Relaxed point defects in Bi2Mo3O12 (P21/c)

Each is one defect in a periodic cell, named by the atoms that it adds and removes. Nearby atoms may have rearranged, and its site needn't be the most stable one. Unless it was free, the lattice is the bulk crystal's, which may come from another functional.

One interstitial Al atom (AlBi16Mo24O96, charge +2, atomic moments summing to 0.9 μB), loosely relaxed in r2SCAN:
137
Lattice="4.9315 0 -10.8857 7.7091 -11.4632 -0.0321 -7.7091 -11.4632 0.0321" pbc="T T T"
O 2.511 -6.406 -10.62
O 2.716 -17.973 -10.445
Al 8.74 -10.185 -10.31
O 10.409 -9.465 -10.285
O 2.73 -9.091 -10.185
O 9.315 -14.871 -10.106
O 1.64 -14.747 -10.119
O 5.672 -12.057 -10.061
Mo 4.115 -10.123 -10.055
O 5.444 -8.996 -10.059
Mo 4.479 -21.706 -9.979
Bi 3.795 -15.688 -10.024
O -2.176 -11.986 -10
Bi 3.838 -4.286 -10.006
O 5.574 -20.4 -9.902
O 9.523 -11.845 -9.898
O 2.045 -11.741 -9.894
Mo 7.631 -15.518 -9.714
Mo -0.088 -15.388 -9.742
O 5.217 -6.367 -9.426
O 5.852 -14.942 -9.273
O 5.857 -3.441 -9.292
O 5.344 -17.779 -9.184
O 7.684 -10.307 -8.822
O 3.566 -13.812 -8.741
Mo 1.878 -12.927 -8.699
O 3.538 -2.371 -8.73
O 0.122 -13.533 -8.626
Mo 9.568 -13.061 -8.646
O 7.975 -16.659 -8.488
O 0.314 -16.519 -8.512
O 7.865 -13.735 -8.466
O 4.177 -10.878 -8.377
Bi 1.739 -18.45 -8.185
O -3.52 -10.92 -8.167
Bi 1.653 -7.242 -8.23
Bi 5.554 -13.094 -8.054
O 3.144 -16.535 -8.024
Bi -2.107 -12.946 -7.994
O 3.146 -5.124 -8.046
O 7.242 -7.657 -7.935
Mo 5.43 -7.235 -7.866
Mo 5.445 -18.663 -7.68
O -0.691 -10.882 -7.747
O 3.744 -8.086 -7.713
O 3.81 -19.569 -7.65
O -0.52 -7.858 -7.616
O 9.725 -12.183 -7.176
O 2.053 -12.098 -7.163
Mo 7.517 -9.673 -7.157
O 1.471 -9.221 -7.041
O 1.462 -20.449 -6.883
O 5.766 -9.099 -6.768
O 5.271 -6.063 -6.657
O 5.212 -17.495 -6.468
Mo -0.293 -9.747 -6.529
Bi 3.546 -9.967 -6.434
Bi 3.631 -21.399 -6.316
Mo 3.283 -15.845 -6.281
O 4.678 -14.797 -6.316
O 1.754 -6.301 -6.251
Mo 3.289 -4.468 -6.317
O 4.64 -3.395 -6.259
O 1.757 -17.632 -6.183
O 1.957 -14.734 -6.21
O 1.932 -3.373 -6.2
O 7.537 -10.99 -6.051
O -2.002 -9.099 -6.093
O 4.877 -12.175 -5.68
O -2.85 -12.167 -5.58
O 0.07 -10.793 -5.154
O 3.048 -8.24 -4.665
O 0.315 -8.116 -4.693
O 3.049 -19.564 -4.57
O 3.283 -16.569 -4.587
O 6.919 -13.873 -4.636
Mo 1.727 -7.114 -4.591
O 3.318 -5.262 -4.635
Bi 1.393 -1.633 -4.603
O 0.324 -19.481 -4.533
Mo 1.714 -18.467 -4.518
O -0.797 -13.826 -4.531
Bi 1.408 -12.958 -4.548
O -0.372 -16.801 -4.352
Mo 5.233 -13.16 -4.266
O -0.536 -5.411 -4.31
Mo -2.501 -13.167 -4.173
O 2.912 -10.991 -3.974
O 3.474 -13.748 -3.856
O -4.259 -13.756 -3.788
O -4.824 -10.738 -3.677
O 1.159 -3.43 -3.289
O 1.154 -14.777 -3.188
Mo -0.519 -15.651 -3.125
O -2.289 -15.072 -3.064
O 5.554 -11.985 -3.063
Mo -0.543 -4.241 -3.107
O 5.457 -15.01 -3.031
O -2.154 -11.98 -2.975
O 1.724 -6.339 -2.921
O 1.8 -17.715 -2.815
Bi -0.837 -9.936 -2.786
Bi 7.016 -9.888 -2.827
O 8.458 -12.12 -2.726
Bi 3.226 -4.32 -2.661
Bi 3.239 -15.646 -2.601
O 1.007 -11.928 -2.492
Mo 2.926 -10.127 -2.45
O 4.474 -9.274 -2.399
O -3.039 -6.274 -2.351
O 1.491 -9.066 -2.277
O 1.306 -20.483 -2.203
Mo -4.733 -9.891 -2.167
O -2.926 -9.297 -2.188
O 4.308 -6.529 -1.99
O -0.395 -16.577 -1.621
O -0.922 -7.968 -1.564
O -0.314 -5.134 -1.574
O -1.078 -19.565 -1.527
Mo -2.739 -7.429 -1.133
O -0.517 -13.878 -0.952
O -4.991 -11.072 -0.977
O 7.183 -10.901 -0.96
Mo 0.719 -1.261 -0.954
Bi 1.086 -18.557 -0.892
O 3.006 -10.989 -0.861
Bi 1.027 -7.12 -0.86
O -0.574 -2.406 -0.918
Mo 0.833 -12.792 -0.847
O -0.695 -10.905 -0.84
O -4.485 -8.039 -0.802
Mo 4.955 -7.635 -0.845
O 2.207 -13.845 -0.678
O -5.602 -13.737 -0.652
O 2.353 -4.992 -0.263
O 2.333 -16.559 -0.22
O 3.404 -8.396 -0.079

One interstitial Ag atom (AgBi16Mo24O96, charge +1), loosely relaxed in r2SCAN:
137
Lattice="4.9315 0 -10.8857 7.7091 -11.4632 -0.0321 -7.7091 -11.4632 0.0321" pbc="T T T"
O 2.585 -17.914 -10.629
O 2.549 -6.366 -10.647
O 1.63 -14.961 -10.536
O 10.548 -9.15 -10.18
O 2.78 -9.054 -10.066
Mo 4.225 -21.639 -10.006
O 5.551 -20.524 -10.048
Bi 3.808 -15.759 -10.036
O 9.399 -14.828 -10.044
O -2.041 -12.025 -10.037
O 5.621 -11.998 -10.034
Mo 4.14 -10.125 -9.956
O 5.499 -9.055 -10.021
Bi 3.846 -4.27 -9.971
Mo -0.016 -15.491 -9.858
O 9.828 -11.82 -9.883
Mo 7.654 -15.488 -9.693
O 2.082 -11.709 -9.716
O 5.881 -14.941 -9.28
O 5.978 -3.422 -9.333
O 5.326 -17.868 -9.195
O 5.34 -6.379 -9.157
O 3.479 -13.845 -8.665
Mo 9.655 -13.005 -8.692
O 3.644 -2.382 -8.69
O 0.422 -16.609 -8.64
O 0.374 -13.666 -8.575
O 7.866 -13.599 -8.624
O 7.993 -16.637 -8.475
Mo 1.975 -12.841 -8.416
O -3.452 -10.892 -8.26
O 4.191 -10.859 -8.253
Bi 1.709 -18.726 -8.233
Bi 1.705 -7.267 -8.213
Bi -2.014 -12.99 -8.078
Bi 5.728 -12.967 -8.072
O 3.157 -16.569 -8.048
O 3.188 -5.115 -8.015
O -0.576 -10.921 -7.788
O 7.054 -10.916 -7.81
Mo 5.463 -18.719 -7.669
O -0.48 -7.879 -7.673
O 7.229 -7.855 -7.692
O 3.799 -19.601 -7.639
O 3.809 -8.114 -7.595
Mo 5.465 -7.233 -7.631
O 9.78 -12.156 -7.165
O 9.198 -9.228 -7.077
O 1.499 -9.195 -6.995
O 2.083 -11.984 -6.887
Mo -0.269 -9.754 -6.567
Mo 7.435 -9.75 -6.605
O 5.264 -17.539 -6.472
O 5.275 -6.045 -6.435
Bi 3.562 -21.447 -6.337
O 1.762 -17.743 -6.287
Mo 3.192 -15.861 -6.336
O 1.892 -14.705 -6.294
Bi 3.573 -9.954 -6.259
O 1.785 -6.308 -6.254
Mo 3.23 -4.433 -6.294
O 4.595 -14.856 -6.211
O -1.988 -9.104 -6.215
O 5.74 -9.071 -6.202
O 4.605 -3.379 -6.157
O 1.889 -3.329 -6.248
O 4.894 -12.162 -5.685
O -2.816 -12.166 -5.649
O 0.052 -10.769 -5.157
O 7.788 -10.773 -5.214
O 0.343 -19.549 -4.676
O 6.939 -13.861 -4.693
O 3.044 -19.603 -4.635
Mo 1.713 -18.492 -4.568
O 3.106 -16.61 -4.623
O -0.782 -13.853 -4.613
O 3.035 -8.16 -4.576
O 0.318 -8.104 -4.645
O 3.158 -5.199 -4.598
Bi 1.373 -1.526 -4.58
Bi 1.387 -12.922 -4.498
Mo 1.697 -7.054 -4.545
O -0.308 -16.885 -4.387
O -0.296 -5.434 -4.439
Mo -2.507 -13.218 -4.277
Mo 5.225 -13.194 -4.29
O -4.268 -13.748 -3.814
O 3.454 -13.707 -3.831
O -4.831 -10.794 -3.8
O 2.868 -10.819 -3.707
O 5.415 -15.086 -3.253
Mo -0.517 -15.686 -3.206
O -2.293 -15.092 -3.171
O 1.137 -14.8 -3.225
Mo -0.523 -4.246 -3.247
O 1.137 -3.362 -3.248
O 5.599 -12.05 -3.072
O -2.197 -12.087 -2.991
O 1.775 -17.824 -2.834
Bi 6.971 -9.957 -2.823
Bi -0.731 -9.93 -2.768
O 1.758 -6.364 -2.824
Bi 3.24 -15.689 -2.655
O 8.464 -12.068 -2.621
Bi 3.22 -4.268 -2.637
O 0.688 -12.048 -2.529
O -2.961 -9.239 -2.385
O -3.094 -6.273 -2.374
O 4.626 -6.323 -2.377
Mo -4.665 -9.937 -2.288
Mo 3.007 -9.971 -2.178
O 4.777 -9.357 -2.243
O 1.366 -20.584 -2.149
O 1.335 -9.109 -2.137
O -0.394 -16.504 -1.656
O -0.431 -5.089 -1.722
O -0.947 -19.464 -1.602
O -0.98 -7.995 -1.569
Mo 4.994 -7.479 -1.169
O -4.647 -11.158 -1.089
Mo -2.731 -7.407 -1.144
O 2.827 -11.163 -0.988
Bi 1.133 -18.7 -0.871
Ag -3.011 -12.858 -0.894
O 7.055 -10.941 -0.862
Bi 1.103 -7.23 -0.852
O -0.581 -2.444 -0.856
Mo 0.729 -1.323 -0.895
O -0.675 -13.83 -0.783
Mo 0.727 -12.77 -0.833
O -0.805 -10.901 -0.775
O 3.272 -8.123 -0.771
O -5.547 -13.791 -0.742
O 2.075 -13.838 -0.726
O -4.413 -8.097 -0.74
O 2.228 -5.085 -0.315
O 2.421 -16.507 -0.215

One interstitial Ag atom (AgBi16Mo24O96, charge +3), loosely relaxed in r2SCAN:
137
Lattice="4.9315 0 -10.8857 7.7091 -11.4632 -0.0321 -7.7091 -11.4632 0.0321" pbc="T T T"
O 2.587 -17.903 -10.609
O 2.766 -6.334 -10.541
O 1.689 -14.88 -10.181
O 10.535 -9.12 -10.186
O 5.555 -20.528 -10.063
O 9.37 -14.809 -10.06
O -1.932 -12.053 -10.091
O 2.884 -9.078 -10.13
Mo 4.203 -21.622 -10.042
O 2.187 -11.949 -9.97
O 5.589 -11.944 -10.029
Mo 4.305 -10.065 -9.957
Bi 3.851 -4.226 -9.999
Bi 3.859 -15.857 -9.941
O 9.766 -11.783 -9.881
O 5.617 -8.946 -9.935
Mo -0.007 -15.525 -9.751
Mo 7.661 -15.489 -9.654
O 5.967 -3.461 -9.33
O 5.321 -17.854 -9.225
O 5.896 -14.934 -9.245
O 5.379 -6.325 -9.123
Mo 9.646 -12.971 -8.689
O 3.628 -2.341 -8.715
O 3.556 -13.939 -8.585
O 7.866 -13.592 -8.602
Mo 1.968 -13.056 -8.578
O 0.347 -16.644 -8.509
O 8.014 -16.646 -8.45
O 0.266 -13.704 -8.521
O -3.459 -10.92 -8.327
O 4.209 -10.81 -8.275
Bi 1.671 -18.722 -8.193
Bi 1.696 -7.266 -8.241
Bi -2.004 -12.969 -8.112
Bi 5.727 -12.95 -8.074
O 3.158 -16.635 -8.014
O 3.219 -5.071 -8.004
O -0.59 -10.94 -7.854
O 7.031 -10.886 -7.785
O 3.793 -19.605 -7.671
Mo 5.457 -18.738 -7.688
O -0.482 -7.881 -7.722
O 3.817 -8.086 -7.591
O 7.214 -7.832 -7.594
Mo 5.468 -7.182 -7.606
O 2.051 -12.071 -7.176
O 9.784 -12.133 -7.15
O 1.5 -9.195 -7.056
O 9.175 -9.231 -7.044
Mo -0.269 -9.764 -6.65
Mo 7.413 -9.751 -6.554
O 5.276 -17.576 -6.477
Bi 3.535 -21.453 -6.391
O 5.245 -5.997 -6.407
Mo 3.19 -15.927 -6.284
O 1.892 -14.757 -6.264
Bi 3.585 -9.907 -6.294
O -1.979 -9.103 -6.271
O 1.746 -6.298 -6.27
Mo 3.262 -4.408 -6.303
O 1.913 -3.319 -6.262
O 1.782 -17.781 -6.236
O 4.585 -14.926 -6.141
O 5.712 -9.083 -6.137
O 4.634 -3.311 -6.111
O 4.854 -12.208 -5.692
O -2.732 -12.165 -5.65
O 7.754 -10.818 -5.19
O 0.093 -10.737 -5.223
O -0.779 -13.926 -4.67
O 6.918 -13.88 -4.676
O 3.032 -19.668 -4.635
O 0.345 -19.618 -4.603
O 3.115 -16.655 -4.568
Bi 1.379 -13.009 -4.573
O 0.316 -8.074 -4.582
O 3.038 -8.134 -4.637
Mo 1.713 -7.023 -4.568
O 3.155 -5.202 -4.627
Bi 1.336 -1.534 -4.609
Mo 1.709 -18.549 -4.517
O -0.24 -16.971 -4.353
Mo -2.535 -13.343 -4.386
O -0.316 -5.415 -4.396
Mo 5.211 -13.196 -4.28
O -4.79 -10.899 -4.026
O -4.266 -13.775 -3.871
O 3.442 -13.694 -3.806
O 2.928 -10.735 -3.621
O 1.137 -14.795 -3.277
Mo -0.508 -15.716 -3.241
O -2.302 -15.161 -3.242
O 5.407 -15.081 -3.194
Mo -0.526 -4.235 -3.198
O 1.135 -3.351 -3.232
O 5.62 -12.016 -3.097
O -2.212 -12.199 -2.998
Bi -0.618 -9.745 -2.892
O 1.813 -17.917 -2.779
Bi 6.936 -9.978 -2.787
O 1.816 -6.314 -2.834
Bi 3.24 -15.696 -2.623
O 0.685 -12.014 -2.646
Bi 3.21 -4.316 -2.629
Mo -4.646 -10.157 -2.455
O 0.947 -0.55 -2.541
O -3.172 -9.19 -2.398
O 4.678 -6.359 -2.371
O 1.353 -9.026 -2.197
O -3.141 -6.229 -2.197
Mo 2.999 -9.95 -2.087
O 4.808 -9.423 -2.117
O 1.561 -20.725 -2.044
O -0.367 -16.418 -1.65
O -0.378 -5.094 -1.677
O -0.905 -19.478 -1.57
O -1.011 -7.984 -1.603
O -4.331 -11.448 -1.238
Mo 5.044 -7.493 -1.144
Ag -2.581 -12.419 -1.042
Mo -2.705 -7.357 -0.981
Mo 0.733 -12.583 -0.904
O 2.59 -11.183 -0.947
O 7.027 -10.971 -0.851
O -0.582 -10.745 -0.851
Bi 1.135 -7.136 -0.855
O -0.553 -2.441 -0.922
Mo 0.821 -1.391 -0.898
Bi 1.246 -18.716 -0.759
O 1.885 -13.832 -0.779
O -0.868 -13.525 -0.844
O 3.266 -8.121 -0.807
O -5.509 -13.913 -0.724
O -4.313 -7.906 -0.33
O 2.404 -5.134 -0.27
O 2.385 -16.491 -0.185

One interstitial Ag atom (AgBi16Mo24O96, charge -1, atomic moments summing to 1.8 μB), loosely relaxed in r2SCAN:
137
Lattice="4.9315 0 -10.8857 7.7091 -11.4632 -0.0321 -7.7091 -11.4632 0.0321" pbc="T T T"
O 1.696 -15.062 -10.768
O 2.437 -6.365 -10.631
O 2.834 -17.895 -10.505
Bi 3.715 -15.752 -10.157
O 5.728 -12.002 -10.088
O 10.527 -9.137 -10.14
Mo 4.218 -21.623 -9.985
O 5.537 -20.508 -10.04
O 9.402 -14.786 -9.988
O -2.051 -11.997 -10.02
Mo 4.077 -10.094 -9.99
O 2.71 -9.026 -10.036
O 5.45 -9.05 -10.035
Bi 3.91 -4.241 -9.96
O 9.805 -11.802 -9.861
Mo 0.01 -15.469 -9.796
O 1.992 -11.679 -9.762
Mo 7.664 -15.488 -9.679
O 5.932 -14.922 -9.298
O 5.92 -3.443 -9.321
O 5.408 -17.851 -9.16
O 5.345 -6.375 -9.222
O 0.434 -16.712 -8.713
O 3.475 -13.778 -8.706
Mo 9.649 -12.99 -8.666
O 3.65 -2.363 -8.661
O 0.422 -13.755 -8.642
O 7.876 -13.585 -8.552
Mo 1.971 -12.812 -8.465
O 8.012 -16.619 -8.43
Bi 1.733 -18.746 -8.253
O -3.447 -10.886 -8.25
O 4.159 -10.883 -8.314
Bi 1.702 -7.214 -8.194
Bi 5.729 -12.956 -8.101
O 3.155 -16.541 -8.047
Bi -2.057 -13.007 -8.037
O 3.244 -5.085 -7.964
O -0.557 -10.907 -7.774
O 7.055 -10.945 -7.785
O 7.227 -7.878 -7.761
O 3.836 -19.593 -7.65
Mo 5.48 -7.236 -7.679
Mo 5.463 -18.699 -7.643
O 3.816 -8.091 -7.618
O -0.467 -7.874 -7.632
O 9.803 -12.145 -7.133
O 9.179 -9.242 -7.059
O 1.512 -9.183 -6.99
O 2.048 -11.989 -6.9
Mo -0.246 -9.742 -6.555
Mo 7.447 -9.748 -6.603
O 5.356 -6.044 -6.482
O 5.233 -17.513 -6.445
Bi 3.648 -21.536 -6.28
O 1.742 -17.751 -6.288
Mo 3.225 -15.861 -6.346
O 1.903 -14.721 -6.274
Bi 3.587 -9.961 -6.285
O 4.616 -14.831 -6.232
O -1.975 -9.106 -6.173
O 5.734 -9.046 -6.241
O 1.833 -6.265 -6.226
Mo 3.268 -4.412 -6.242
O 1.92 -3.319 -6.197
O 4.646 -3.321 -6.087
O -2.898 -12.072 -5.773
O 4.891 -12.158 -5.703
O 7.75 -10.729 -5.171
O 0.045 -10.76 -5.133
O 0.313 -19.514 -4.672
O -0.799 -13.873 -4.662
O 6.922 -13.836 -4.673
O 0.39 -8.073 -4.66
O 3.025 -19.602 -4.579
Mo 1.707 -18.485 -4.574
O 3.139 -16.626 -4.638
O 3.101 -8.171 -4.603
O 3.246 -5.18 -4.561
Bi 1.406 -12.963 -4.546
Mo 1.772 -7.05 -4.53
Bi 1.442 -1.493 -4.524
Mo -2.496 -13.231 -4.397
O -0.283 -5.401 -4.429
O -0.439 -16.852 -4.297
Mo 5.219 -13.182 -4.296
O 3.448 -13.742 -3.868
O 2.884 -10.918 -3.905
O -4.26 -13.679 -3.787
O -4.896 -10.777 -3.803
O 5.417 -15.06 -3.214
O 1.126 -14.794 -3.197
Mo -0.517 -4.221 -3.231
O 1.132 -3.328 -3.212
Mo -0.528 -15.674 -3.082
O -2.134 -11.981 -3.075
O 5.534 -12.025 -3.067
O -2.233 -15.017 -2.966
O 1.747 -17.775 -2.85
Bi -0.874 -10.144 -2.803
Bi 6.952 -9.901 -2.795
O 1.816 -6.358 -2.815
Bi 3.259 -15.725 -2.652
O 8.433 -12.038 -2.595
O 0.738 -12.034 -2.53
Bi 3.217 -4.228 -2.497
O -2.96 -9.291 -2.448
O -3.041 -6.248 -2.409
Mo 2.987 -10.127 -2.322
Mo -4.694 -9.906 -2.287
O 1.307 -20.56 -2.193
O 4.605 -6.261 -2.182
O 4.589 -9.228 -2.147
O 1.552 -9.098 -2.116
O -0.433 -5.079 -1.714
O -0.99 -19.488 -1.555
O -0.344 -16.555 -1.54
O -1.022 -7.991 -1.494
Mo -2.707 -7.397 -1.159
O 2.86 -11.309 -1.088
O -4.716 -11.121 -1.086
Ag -2.966 -12.902 -1.036
Mo 4.976 -7.433 -0.992
Bi 1.106 -18.665 -0.889
O -4.444 -8.135 -0.886
Mo 0.745 -1.294 -0.867
O -0.546 -13.85 -0.823
Mo 0.867 -12.805 -0.845
O 7.015 -10.918 -0.843
Bi 1.203 -7.053 -0.764
O -0.553 -2.437 -0.814
O 2.198 -13.903 -0.734
O -5.512 -13.731 -0.73
O -0.908 -10.941 -0.75
O 2.178 -5.033 -0.426
O 3.338 -7.806 -0.289
O 2.474 -16.538 -0.193

One interstitial Ag atom (AgBi16Mo24O96, atomic moments summing to 0.9 μB), loosely relaxed in r2SCAN:
137
Lattice="4.9315 0 -10.8857 7.7091 -11.4632 -0.0321 -7.7091 -11.4632 0.0321" pbc="T T T"
O 2.504 -6.354 -10.659
O 2.777 -17.859 -10.535
O 1.635 -14.952 -10.537
O 5.729 -11.996 -10.094
O 5.46 -9.071 -10.071
O 10.522 -9.122 -10.13
O 2.725 -9.03 -10.067
Mo 4.203 -21.617 -9.986
O 5.528 -20.507 -10.042
Bi 3.82 -15.744 -10.043
O 9.431 -14.816 -10.008
O -2.057 -11.988 -10.024
Mo 4.077 -10.114 -9.996
Bi 3.876 -4.251 -9.958
O 9.855 -11.805 -9.872
Mo -0.016 -15.482 -9.85
Mo 7.674 -15.487 -9.683
O 2.018 -11.675 -9.729
O 5.914 -14.932 -9.288
O 5.987 -3.411 -9.305
O 5.367 -17.816 -9.166
O 5.344 -6.391 -9.189
O 0.409 -16.645 -8.666
O 3.49 -13.795 -8.697
Mo 9.666 -12.995 -8.683
O 3.664 -2.369 -8.662
O 0.402 -13.677 -8.558
O 7.881 -13.58 -8.62
O 8.013 -16.605 -8.43
Mo 1.978 -12.815 -8.435
O 4.179 -10.886 -8.313
Bi 1.711 -18.739 -8.243
O -3.447 -10.876 -8.244
Bi 1.705 -7.234 -8.199
Bi 5.742 -12.924 -8.098
O 3.17 -16.53 -8.037
Bi -2.038 -12.942 -8.032
O 3.212 -5.094 -8
O -0.583 -10.886 -7.775
O 7.057 -10.923 -7.792
O 7.228 -7.858 -7.719
Mo 5.467 -7.236 -7.65
O 3.826 -19.581 -7.646
Mo 5.453 -18.682 -7.649
O 3.809 -8.11 -7.625
O -0.486 -7.859 -7.639
O 9.784 -12.152 -7.155
O 9.186 -9.223 -7.073
O 1.5 -9.181 -6.991
O 2.086 -11.983 -6.878
Mo 7.445 -9.735 -6.599
Mo -0.264 -9.729 -6.547
O 5.294 -6.041 -6.458
O 5.23 -17.51 -6.44
Bi 3.621 -21.493 -6.277
O 1.769 -17.739 -6.289
Mo 3.221 -15.859 -6.325
O 1.908 -14.713 -6.267
Bi 3.576 -9.966 -6.28
Mo 3.237 -4.426 -6.273
O 4.615 -14.84 -6.204
O -1.985 -9.092 -6.162
O 5.736 -9.049 -6.225
O 1.842 -6.278 -6.241
O 1.906 -3.322 -6.234
O 4.615 -3.354 -6.088
O -2.905 -12.085 -5.763
O 4.906 -12.163 -5.712
O 7.773 -10.73 -5.181
O 0.038 -10.768 -5.144
O 0.33 -19.519 -4.69
O -0.783 -13.888 -4.667
O 6.941 -13.831 -4.673
O 0.363 -8.087 -4.669
O 3.039 -19.595 -4.598
Mo 1.714 -18.48 -4.572
O 3.118 -16.62 -4.616
O 3.074 -8.184 -4.598
O 3.188 -5.184 -4.563
Bi 1.413 -12.953 -4.548
Mo 1.746 -7.059 -4.529
Bi 1.42 -1.474 -4.529
Mo -2.48 -13.241 -4.41
O -0.255 -5.398 -4.434
O -0.358 -16.869 -4.314
Mo 5.227 -13.187 -4.304
O 3.454 -13.741 -3.861
O 2.866 -10.924 -3.906
O -4.264 -13.71 -3.791
O -4.871 -10.769 -3.795
O 5.425 -15.07 -3.238
O 1.137 -14.788 -3.186
Mo -0.506 -4.222 -3.235
O 1.138 -3.315 -3.215
Mo -0.506 -15.686 -3.107
O -2.131 -12.01 -3.086
O 5.542 -12.031 -3.077
O -2.24 -15.05 -3.019
O 1.767 -17.805 -2.837
Bi -0.858 -10.125 -2.805
Bi 6.949 -9.911 -2.797
O 1.784 -6.406 -2.81
Bi 3.261 -15.702 -2.647
O 8.435 -12.025 -2.599
Bi 3.25 -4.19 -2.623
O 0.738 -12.045 -2.521
O -2.943 -9.276 -2.424
O -3.032 -6.271 -2.415
Mo 2.99 -10.139 -2.323
Mo -4.684 -9.9 -2.277
O 1.313 -20.568 -2.174
O 4.594 -9.275 -2.192
O 4.592 -6.268 -2.23
O 1.503 -9.133 -2.088
O -0.416 -5.073 -1.719
O -0.996 -19.492 -1.555
O -0.335 -16.545 -1.569
O -0.983 -8.008 -1.526
Mo -2.697 -7.404 -1.168
O 2.896 -11.332 -1.106
O -4.689 -11.12 -1.082
Ag -2.952 -12.857 -1.008
Mo 4.967 -7.416 -1.015
Bi 1.098 -18.681 -0.891
O -4.424 -8.119 -0.864
Mo 0.725 -1.289 -0.871
O -0.568 -13.849 -0.797
Mo 0.853 -12.817 -0.844
O -0.912 -10.955 -0.757
O 7.007 -10.917 -0.844
Bi 1.14 -7.238 -0.813
O -0.574 -2.428 -0.821
O 2.182 -13.919 -0.723
O -5.539 -13.735 -0.721
O 3.327 -7.857 -0.356
O 2.19 -5.028 -0.328
O 2.474 -16.544 -0.18

One interstitial Ag atom (AgBi16Mo24O96, charge +2, atomic moments summing to 0.9 μB), loosely relaxed in r2SCAN:
137
Lattice="4.9315 0 -10.8857 7.7091 -11.4632 -0.0321 -7.7091 -11.4632 0.0321" pbc="T T T"
O 2.576 -17.899 -10.623
O 2.762 -6.349 -10.552
O 1.688 -14.86 -10.212
O 10.53 -9.115 -10.18
O 5.55 -20.523 -10.064
O 9.38 -14.818 -10.077
O -1.94 -12.045 -10.09
O 2.869 -9.092 -10.114
Mo 4.199 -21.618 -10.036
Bi 3.844 -15.8 -9.958
O 5.593 -11.967 -10.027
Mo 4.278 -10.094 -9.954
O 5.598 -8.982 -9.963
Bi 3.857 -4.237 -10.001
O 9.781 -11.788 -9.884
Mo 0.002 -15.515 -9.761
O 2.118 -11.885 -9.829
Mo 7.665 -15.483 -9.676
O 5.898 -14.932 -9.253
O 5.974 -3.46 -9.337
O 5.334 -17.862 -9.214
O 5.381 -6.343 -9.131
Mo 9.653 -12.976 -8.69
O 3.629 -2.35 -8.718
O 3.562 -13.907 -8.596
O 7.876 -13.596 -8.61
O 0.369 -16.638 -8.524
O 8.017 -16.645 -8.475
O 0.271 -13.698 -8.496
Mo 1.963 -13.015 -8.5
O -3.458 -10.912 -8.322
O 4.219 -10.826 -8.262
Bi 1.689 -18.719 -8.201
Bi 1.699 -7.271 -8.243
Bi -1.998 -12.975 -8.108
Bi 5.721 -12.959 -8.071
O 3.17 -16.615 -8.022
O 3.209 -5.089 -8.021
O -0.589 -10.937 -7.826
O 7.046 -10.887 -7.797
O 3.801 -19.607 -7.664
Mo 5.461 -18.734 -7.681
O -0.479 -7.884 -7.704
O 3.817 -8.099 -7.598
O 7.226 -7.838 -7.616
Mo 5.471 -7.201 -7.613
O 9.788 -12.128 -7.157
O 2.069 -12.071 -7.056
O 1.501 -9.198 -7.041
O 9.188 -9.229 -7.049
Mo -0.266 -9.762 -6.62
Mo 7.423 -9.749 -6.569
O 5.274 -17.567 -6.473
Bi 3.545 -21.464 -6.376
O 5.251 -6.019 -6.413
Mo 3.203 -15.917 -6.29
O 1.902 -14.758 -6.263
Bi 3.584 -9.923 -6.286
O 1.748 -6.304 -6.276
Mo 3.253 -4.412 -6.318
O 1.907 -3.315 -6.278
O 1.799 -17.776 -6.246
O -1.977 -9.105 -6.248
O 5.721 -9.081 -6.156
O 4.629 -3.344 -6.156
O 4.598 -14.911 -6.145
O -2.768 -12.179 -5.698
O 4.865 -12.195 -5.686
O 7.761 -10.808 -5.198
O 0.09 -10.744 -5.196
O -0.77 -13.896 -4.678
O 6.923 -13.873 -4.675
O 3.041 -19.661 -4.628
O 0.349 -19.599 -4.621
O 3.123 -16.648 -4.572
O 0.321 -8.079 -4.602
O 3.043 -8.139 -4.631
Mo 1.712 -7.03 -4.571
O 3.151 -5.199 -4.633
Bi 1.359 -1.524 -4.607
Mo 1.719 -18.539 -4.524
Bi 1.378 -12.978 -4.547
O -0.243 -16.945 -4.377
Mo -2.514 -13.285 -4.367
O -0.318 -5.414 -4.407
Mo 5.217 -13.192 -4.279
O -4.806 -10.899 -4.006
O -4.258 -13.768 -3.873
O 3.452 -13.698 -3.806
O 2.917 -10.754 -3.645
O 1.139 -14.795 -3.259
Mo -0.505 -15.709 -3.241
O -2.29 -15.13 -3.239
O 5.415 -15.079 -3.192
Mo -0.519 -4.232 -3.209
O 1.143 -3.352 -3.244
O 5.616 -12.017 -3.089
O -2.195 -12.142 -3.048
O 1.807 -17.9 -2.789
Bi 6.941 -9.978 -2.794
Bi -0.653 -9.802 -2.84
O 1.805 -6.323 -2.84
Bi 3.221 -4.293 -2.652
Bi 3.238 -15.685 -2.625
O 0.687 -12.034 -2.609
O 0.878 -0.563 -2.563
Mo -4.666 -10.13 -2.436
O -3.15 -9.2 -2.361
O 4.679 -6.347 -2.391
O 4.808 -9.402 -2.151
O 1.336 -9.047 -2.186
O -3.139 -6.24 -2.208
O 1.525 -20.683 -2.064
Mo 3.003 -9.948 -2.114
O -0.378 -16.452 -1.668
O -0.376 -5.09 -1.687
O -0.911 -19.474 -1.574
O -1.008 -8 -1.586
O -4.459 -11.391 -1.227
Mo 5.037 -7.482 -1.161
Ag -2.655 -12.513 -0.988
O 2.662 -11.161 -0.955
Mo -2.716 -7.373 -0.993
Mo 0.725 -12.665 -0.88
Bi 1.127 -7.154 -0.87
O -0.549 -2.437 -0.902
Mo 0.817 -1.376 -0.903
Bi 1.225 -18.711 -0.774
O 1.982 -13.823 -0.758
O -0.773 -13.66 -0.819
O 7.02 -10.959 -0.85
O -0.641 -10.809 -0.829
O 3.264 -8.115 -0.822
O -5.509 -13.896 -0.743
O -4.331 -7.904 -0.341
O 2.404 -5.122 -0.274
O 2.38 -16.489 -0.202
